Relaxed structures: CuRh2Sn2

One point defect at a time was put into CuRh2Sn2: Rh vacancy (10-fold site); Cu-on-Rh antisite (11-fold site); Sn interstitial. The perfect cell has 30 atoms. Its lattice was held, and the atoms relaxed.

CuRh2Sn2 (Pmma), relaxed in r2SCAN:
{"group": "Pmma", "cell": {"a": 5.5, "b": 4.148, "c": 7.517}, "sites": [["Cu", "2d", 0, 0.5, 0.5], ["Rh", "2a", 0, 0, 0], ["Rh", "2e", 0.25, 0, 0.3539], ["Sn", "2e", 0.25, 0, 0.6976], ["Sn", "2f", 0.25, 0.5, 0.1321]]}

CuRh2Sn2 (Pmma), relaxed in PBEsol:
{"group": "Pmma", "cell": {"a": 5.467, "b": 4.127, "c": 7.487}, "sites": [["Cu", "2d", 0, 0.5, 0.5], ["Rh", "2a", 0, 0, 0], ["Rh", "2e", 0.25, 0, 0.3541], ["Sn", "2e", 0.25, 0, 0.698], ["Sn", "2f", 0.25, 0.5, 0.1327]]}

A neutral Rh vacancy (10-fold site) in CuRh2Sn2 (Pmma), 30-atom cell, relaxed in r2SCAN:
{"group": "P-1", "cell": {"a": 6.889, "b": 7.517, "c": 9.953, "alpha": 90.0, "beta": 93.48, "gamma": 90.0}, "sites": [["Cu", "1c", 0, 0.5, 0], ["Cu", "1g", 0, 0.5, 0.5], ["Cu", "2i", 0.3276, 0.4997, 0.6697], ["Cu", "2i", 0.338, 0.4986, 0.1674], ["Rh", "1d", 0.5, 0, 0], ["Rh", "2i", 0.0111, 0.6484, 0.2525], ["Rh", "2i", 0.1697, 0.0004, 0.8257], ["Rh", "2i", 0.179, 0.001, 0.3371], ["Rh", "2i", 0.3329, 0.6488, 0.9196], ["Rh", "2i", 0.3397, 0.3603, 0.4196], ["Sn", "2i", 0.0049, 0.304, 0.2493], ["Sn", "2i", 0.1644, 0.8744, 0.0822], ["Sn", "2i", 0.1661, 0.1341, 0.5805], ["Sn", "2i", 0.3305, 0.3031, 0.9161], ["Sn", "2i", 0.3437, 0.7091, 0.4202], ["Sn", "2i", 0.4974, 0.8667, 0.7458]]}

A neutral Rh vacancy (10-fold site) in CuRh2Sn2 (Pmma), 30-atom cell, relaxed in PBEsol:
{"group": "P-1", "cell": {"a": 6.85, "b": 7.487, "c": 9.9, "alpha": 90.0, "beta": 93.52, "gamma": 90.0}, "sites": [["Cu", "1c", 0, 0.5, 0], ["Cu", "1g", 0, 0.5, 0.5], ["Cu", "2i", 0.3279, 0.4993, 0.6694], ["Cu", "2i", 0.3381, 0.5001, 0.1668], ["Rh", "1d", 0.5, 0, 0], ["Rh", "2i", 0.0109, 0.6482, 0.2529], ["Rh", "2i", 0.1691, 0.001, 0.8264], ["Rh", "2i", 0.1773, 0.0009, 0.337], ["Rh", "2i", 0.3327, 0.6493, 0.9184], ["Rh", "2i", 0.3374, 0.3623, 0.418], ["Sn", "2i", 0.0047, 0.3033, 0.2489], ["Sn", "2i", 0.1649, 0.8733, 0.0824], ["Sn", "2i", 0.1681, 0.1346, 0.5804], ["Sn", "2i", 0.33, 0.3031, 0.9169], ["Sn", "2i", 0.3451, 0.7113, 0.4215], ["Sn", "2i", 0.4972, 0.8675, 0.7445]]}

A neutral Cu-on-Rh antisite (11-fold site) in CuRh2Sn2 (Pmma), 30-atom cell, relaxed in r2SCAN:
30
Lattice="-5.4998 -4.1478 0 0 0 -7.5168 5.4998 -8.2956 0" pbc="T T T"
Rh -2.762 -4.15 -7.417
Rh 0.012 -4.145 -7.417
Sn -1.363 -6.235 -6.53
Sn 4.125 -6.222 -6.526
Sn -1.387 -2.061 -6.53
Sn 1.375 -8.296 -5.261
Sn -4.201 -4.176 -5.213
Sn 1.451 -4.12 -5.213
Rh -1.33 -8.293 -4.874
Rh 4.08 -8.298 -4.874
Cu -1.375 -4.148 -4.898
Cu 0.008 -10.385 -3.764
Cu -2.708 -6.177 -3.775
Cu -0.038 -6.156 -3.781
Cu 2.741 -6.206 -3.764
Cu -2.712 -2.139 -3.781
Cu -0.042 -2.119 -3.775
Rh 1.375 -8.296 -2.675
Rh -4.114 -4.161 -2.63
Rh 1.364 -4.135 -2.63
Sn -1.379 -8.272 -2.293
Sn 4.129 -8.319 -2.293
Sn -1.375 -4.148 -2.263
Sn 1.393 -10.379 -1.003
Sn 1.357 -6.212 -1.003
Sn 1.375 -2.074 -0.957
Rh -2.736 -8.308 -0.015
Rh 0.005 -8.313 -0.031
Rh 2.745 -8.279 -0.031
Rh 5.486 -8.283 -0.015

A neutral Cu-on-Rh antisite (11-fold site) in CuRh2Sn2 (Pmma), 30-atom cell, relaxed in PBEsol:
30
Lattice="-5.4674 -4.1268 0 0 0 -7.4865 5.4674 -8.2535 0" pbc="T T T"
Rh -2.746 -4.129 -7.401
Rh 0.012 -4.125 -7.401
Sn -1.356 -6.199 -6.499
Sn 4.101 -6.19 -6.493
Sn -1.377 -2.055 -6.499
Sn 1.367 -8.254 -5.241
Sn -4.167 -4.152 -5.198
Sn 1.433 -4.102 -5.198
Rh 4.061 -8.259 -4.852
Rh -1.327 -8.248 -4.852
Cu -1.367 -4.127 -4.873
Cu -2.696 -6.147 -3.76
Cu -0.034 -6.129 -3.766
Cu -2.7 -2.124 -3.766
Cu -0.038 -2.106 -3.76
Cu 0.006 -10.33 -3.748
Cu 2.728 -6.177 -3.748
Rh 1.367 -8.254 -2.662
Rh -4.093 -4.139 -2.624
Rh 1.36 -4.114 -2.624
Sn 4.103 -8.274 -2.278
Sn -1.369 -8.233 -2.278
Sn -1.367 -4.127 -2.253
Sn 1.383 -10.325 -1.001
Sn 1.351 -6.182 -1.001
Sn 1.367 -2.063 -0.96
Rh -2.722 -8.266 -0.013
Rh 0.004 -8.269 -0.026
Rh 2.73 -8.238 -0.026
Rh 5.455 -8.241 -0.013

A neutral Sn interstitial in CuRh2Sn2 (Pmma), 30-atom cell, relaxed in r2SCAN:
31
Lattice="-5.4998 -4.1478 0 0 0 -7.5168 5.4998 -8.2956 0" pbc="T T T"
Rh 0.036 -8.328 -7.456
Rh -2.711 -4.148 -7.458
Rh 0.055 -12.385 -7.427
Rh -2.707 -8.293 -7.437
Rh 2.79 -8.3 -7.402
Rh 0.07 -4.178 -7.409
Sn -1.278 -2.079 -6.596
Sn -1.341 -6.216 -6.473
Sn 4.102 -6.224 -6.386
Cu 1.296 -10.372 -5.988
Sn 1.374 -7.833 -5.204
Sn -4.091 -4.631 -5.204
Sn 1.433 -4.145 -5.136
Rh -1.348 -8.249 -4.8
Rh -1.301 -4.126 -4.774
Rh 4.219 -8.377 -4.733
Cu -0.017 -10.326 -3.766
Sn -2.756 -2.083 -3.798
Cu 2.825 -6.165 -3.665
Cu -2.667 -6.266 -3.622
Cu 0.027 -6.201 -3.632
Cu 0.081 -2.146 -3.577
Rh 1.454 -8.283 -2.611
Rh -4.081 -4.146 -2.613
Rh 1.432 -4.166 -2.525
Sn -1.319 -8.299 -2.202
Sn -1.284 -4.396 -2.154
Sn 4.207 -7.997 -2.149
Sn 1.427 -10.355 -1.022
Sn -4.102 -6.214 -0.933
Sn 1.425 -6.245 -0.906

A neutral Sn interstitial in CuRh2Sn2 (Pmma), 30-atom cell, relaxed in PBEsol:
31
Lattice="-5.4674 -4.1268 0 0 0 -7.4865 5.4674 -8.2535 0" pbc="T T T"
Rh 0.055 -12.315 -7.396
Rh 0.037 -8.293 -7.425
Rh 2.773 -8.274 -7.374
Rh -2.692 -8.247 -7.408
Rh 0.069 -4.157 -7.377
Rh -2.697 -4.113 -7.425
Sn -1.261 -2.068 -6.557
Sn -1.332 -6.186 -6.451
Sn 4.074 -6.191 -6.365
Cu 1.297 -10.323 -5.967
Sn 1.372 -7.771 -5.191
Sn -4.065 -4.642 -5.191
Sn 1.425 -4.115 -5.115
Rh -1.329 -8.209 -4.781
Rh -1.302 -4.116 -4.756
Rh 4.197 -8.319 -4.718
Cu -0.005 -10.273 -3.753
Sn -2.739 -2.07 -3.784
Cu -2.649 -6.242 -3.601
Cu 0.025 -6.166 -3.618
Cu 2.813 -6.127 -3.646
Cu 0.058 -2.137 -3.548
Rh 1.442 -8.231 -2.607
Rh -4.061 -4.132 -2.61
Rh 1.419 -4.146 -2.513
Sn -1.311 -8.26 -2.19
Sn 4.18 -7.949 -2.137
Sn -1.282 -4.379 -2.14
Sn 1.415 -10.302 -1.03
Sn -4.079 -6.18 -0.928
Sn 1.419 -6.215 -0.899
